Relaxed structures: Pm-3m BaZrO3(100) on Pm-3m UO3(100)

2 cells of BaZrO3(100) on 2 of UO3(100), with [01-1] along [011]; the film is strained by −1.5% and −1.5% in the plane and +1.0% along its normal. The learned potential PET-MAD placed the film on the substrate, for up to three pairs of terminations. DFT then relaxed up to 6 Å on each side of the interface, with the rest of the substrate held and the rest of the film rigid, and the same atoms of each slab alone.

The interface (10 Ba, 60 O, 10 U and 10 Zr atoms), relaxed in r2SCAN+rVV10:
90
Lattice="4.1305 4.1305 0 -4.1305 4.1305 0 0 0 53.76" pbc="T T F"
O -4.093 4.109 7.083
O 1.879 4.49 8.81
O 0.348 2.189 8.898
U -0.039 4.107 8.942
U 4.094 4.108 8.865
O -0.429 6.019 8.858
O -1.961 3.721 8.953
O 4.051 4.109 10.77
O 0.026 4.147 11.125
U 0 0 13.067
O 0 2.065 13.067
O -2.065 4.13 13.067
U 0 4.131 13.067
O 2.065 4.13 13.067
O 0 6.196 13.067
O 0 0 15.132
O 0 4.131 15.132
U 0 0 17.197
O 0 2.065 17.197
O -2.065 4.13 17.197
U 0 4.131 17.197
O 2.065 4.13 17.197
O 0 6.196 17.197
O 0 0 19.262
O 0 4.131 19.262
U 0 0 21.328
O 0 2.065 21.328
O -2.065 4.13 21.328
U 0 4.131 21.328
O 2.065 4.13 21.328
O 0 6.196 21.328
O -0.149 0.16 23.335
O 0.261 3.98 23.463
O -2.425 2.606 23.804
U -3.33 3.509 25.087
U 0.739 3.593 25.41
O 0.811 1.53 25.553
O 2.834 3.547 25.652
O -1.254 3.614 25.896
O 0.698 5.579 25.907
O 0.857 3.452 27.58
O -3.413 3.657 27.597
Ba -1.259 1.477 27.66
Ba -1.313 5.648 27.677
Zr -3.344 3.567 29.676
O -1.27 3.632 29.7
O 0.86 5.623 29.672
O 0.719 1.506 29.792
O 2.847 3.503 29.781
Zr 0.788 3.564 29.761
Ba -1.275 1.502 31.842
O -3.321 3.542 31.832
O 0.773 3.595 31.837
Ba -1.276 5.632 31.845
O 0.794 1.503 33.949
Zr -3.337 3.569 33.949
O -1.271 3.569 33.949
Zr 0.794 3.569 33.949
O 2.859 3.569 33.949
O 0.794 5.634 33.949
Ba -1.271 1.503 36.067
O -3.337 3.569 36.067
O 0.794 3.569 36.067
Ba -1.271 5.634 36.067
O 0.794 1.503 38.185
Zr -3.337 3.569 38.185
O -1.271 3.569 38.185
Zr 0.794 3.569 38.185
O 2.859 3.569 38.185
O 0.794 5.634 38.185
Ba -1.271 1.503 40.303
O -3.337 3.569 40.303
O 0.794 3.569 40.303
Ba -1.271 5.634 40.303
O 0.799 1.503 42.404
Zr -3.338 3.568 42.398
O -1.27 3.568 42.406
Zr 0.792 3.568 42.398
O 2.86 3.568 42.406
O 0.799 5.633 42.404
O -3.335 3.567 44.53
O 0.796 3.567 44.53
Ba -1.273 1.502 44.594
Ba -1.273 5.633 44.594
Zr -3.339 3.567 46.533
Zr 0.792 3.567 46.533
O 0.799 1.5 46.567
O -1.268 3.564 46.571
O 2.862 3.564 46.571
O 0.799 5.631 46.567

The strained slab of Pm-3m BaZrO3(100) alone (10 Ba, 30 O and 10 Zr atoms), relaxed in r2SCAN+rVV10:
50
Lattice="4.1305 4.1305 0 -4.1305 4.1305 0 0 0 32" pbc="T T F"
O 0.937 3.646 6.525
O -3.218 3.68 6.525
Ba -1.122 1.599 6.598
Ba -1.136 5.74 6.598
O 0.604 1.6 8.614
O 2.994 3.341 8.611
Zr -3.2 3.666 8.581
Zr 0.93 3.666 8.581
O -1.136 3.989 8.597
O 1.252 5.731 8.594
O -3.199 3.662 10.737
O 0.926 3.67 10.737
Ba -1.138 1.6 10.779
Ba -1.137 5.73 10.779
O 0.928 1.6 12.857
Zr -3.202 3.666 12.857
O -1.137 3.666 12.857
Zr 0.928 3.666 12.857
O 2.993 3.666 12.857
O 0.928 5.731 12.857
Ba -1.137 1.6 14.974
O -3.202 3.666 14.974
O 0.928 3.666 14.974
Ba -1.137 5.731 14.974
O 0.928 1.6 17.092
Zr -3.202 3.666 17.092
O -1.137 3.666 17.092
Zr 0.928 3.666 17.092
O 2.993 3.666 17.092
O 0.928 5.731 17.092
Ba -1.137 1.6 19.21
O -3.202 3.666 19.21
O 0.928 3.666 19.21
Ba -1.137 5.731 19.21
O 0.933 1.6 21.311
Zr -3.204 3.665 21.305
O -1.136 3.665 21.313
Zr 0.926 3.665 21.305
O 2.995 3.665 21.313
O 0.933 5.73 21.311
O -3.2 3.664 23.438
O 0.93 3.664 23.438
Ba -1.139 1.599 23.501
Ba -1.139 5.73 23.501
Zr -3.205 3.664 25.441
Zr 0.926 3.664 25.441
O 0.933 1.597 25.475
O -1.134 3.661 25.479
O 2.996 3.661 25.479
O 0.933 5.728 25.475

The interface (10 Ba, 60 O, 10 U and 10 Zr atoms), relaxed in r2SCAN+rVV10:
90
Lattice="4.1305 4.1305 0 -4.1305 4.1305 0 0 0 53.76" pbc="T T F"
O -4.093 4.109 6.794
O 1.879 4.49 8.521
O 0.348 2.189 8.608
U 4.094 4.108 8.576
O -0.429 6.019 8.569
O -1.961 3.721 8.664
U -0.039 4.107 8.653
O 4.051 4.109 10.48
O 0.026 4.147 10.836
U 0 0 12.777
O 0 2.065 12.777
O -2.065 4.13 12.777
U 0 4.131 12.777
O 2.065 4.13 12.777
O 0 6.196 12.777
O 0 0 14.843
O 0 4.131 14.843
U 0 0 16.908
O 0 2.065 16.908
O -2.065 4.13 16.908
U 0 4.131 16.908
O 2.065 4.13 16.908
O 0 6.196 16.908
O 0 0 18.973
O 0 4.131 18.973
U 0 0 21.039
O 0 2.065 21.039
O -2.065 4.13 21.039
U 0 4.131 21.039
O 2.065 4.13 21.039
O 0 6.196 21.039
O -3.735 4.121 23.13
O -0.292 4.174 23.094
O 2.061 5.245 23.437
U 0.982 4.596 24.712
O 1.175 2.243 24.795
U -3.179 4.496 25.087
O 0.86 6.746 25.374
O -0.731 4.415 25.723
O 2.945 4.545 25.764
O -3.056 4.693 27.234
Zr -0.955 4.62 27.91
Zr 3.069 4.621 27.886
O 1.058 4.606 28.022
O -1.026 2.553 28.132
O -0.987 6.679 28.122
Ba 1.063 2.56 29.982
O -1.205 4.613 29.974
O 3.343 4.609 29.98
Ba 1.063 6.655 29.994
O 1.068 4.54 31.972
O -1.078 2.549 32.125
Zr -1.015 4.613 32.1
Zr 3.152 4.612 32.091
O -0.914 6.678 32.127
O -3.061 4.705 32.192
Ba 1.069 2.549 34.208
O -0.996 4.614 34.208
O 3.135 4.614 34.208
Ba 1.069 6.68 34.208
O -0.996 2.549 36.326
O -3.061 4.614 36.326
Zr -0.996 4.614 36.326
O 1.069 4.614 36.326
Zr 3.135 4.614 36.326
O -0.996 6.68 36.326
Ba 1.069 2.549 38.444
O -0.996 4.614 38.444
O 3.135 4.614 38.444
Ba 1.069 6.68 38.444
O -0.996 2.549 40.562
O -3.061 4.614 40.562
Zr -0.996 4.614 40.562
O 1.069 4.614 40.562
Zr 3.135 4.614 40.562
O -0.996 6.68 40.562
Ba 1.069 2.548 42.648
Ba 1.069 6.679 42.648
O -0.996 4.614 42.667
O 3.135 4.614 42.667
O -1.002 2.546 44.807
O -3.064 4.606 44.807
Zr -0.997 4.613 44.829
O 1.066 4.606 44.807
Zr 3.134 4.613 44.829
O -1.002 6.677 44.807
Ba 1.074 2.55 46.764
Ba 1.074 6.681 46.764
O -1.003 4.609 46.888
O 3.127 4.609 46.888

The strained slab of Pm-3m BaZrO3(100) alone (10 Ba, 30 O and 10 Zr atoms), relaxed in r2SCAN+rVV10:
50
Lattice="4.1305 4.1305 0 -4.1305 4.1305 0 0 0 32" pbc="T T F"
O -0.913 2.53 6.521
O -3.002 4.575 6.524
O 1.129 4.614 6.543
O -0.954 6.661 6.519
Zr -0.942 4.598 6.565
Zr 3.192 4.597 6.566
Ba 1.127 2.534 8.499
Ba 1.128 6.66 8.498
O -0.944 4.598 8.571
O 3.202 4.597 8.571
O -1.109 2.534 10.694
O 1.128 4.426 10.694
Zr -0.939 4.599 10.706
Zr 3.192 4.599 10.706
O -3.003 4.772 10.7
O -0.764 6.665 10.697
Ba 1.127 2.535 12.802
O -0.938 4.6 12.802
O 3.193 4.6 12.802
Ba 1.127 6.665 12.802
O -0.938 2.535 14.919
O -3.003 4.6 14.919
Zr -0.938 4.6 14.919
O 1.128 4.6 14.919
Zr 3.193 4.6 14.919
O -0.938 6.665 14.919
Ba 1.127 2.535 17.037
O -0.938 4.6 17.037
O 3.193 4.6 17.037
Ba 1.127 6.665 17.037
O -0.938 2.535 19.155
O -3.003 4.6 19.155
Zr -0.938 4.6 19.155
O 1.128 4.6 19.155
Zr 3.193 4.6 19.155
O -0.938 6.665 19.155
Ba 1.127 2.534 21.242
Ba 1.127 6.664 21.242
O -0.937 4.599 21.26
O 3.193 4.599 21.26
O -0.943 2.532 23.4
O -3.006 4.592 23.4
Zr -0.939 4.598 23.422
O 1.125 4.592 23.4
Zr 3.192 4.598 23.422
O -0.943 6.662 23.4
Ba 1.132 2.536 25.358
Ba 1.132 6.666 25.358
O -0.945 4.595 25.481
O 3.185 4.595 25.481
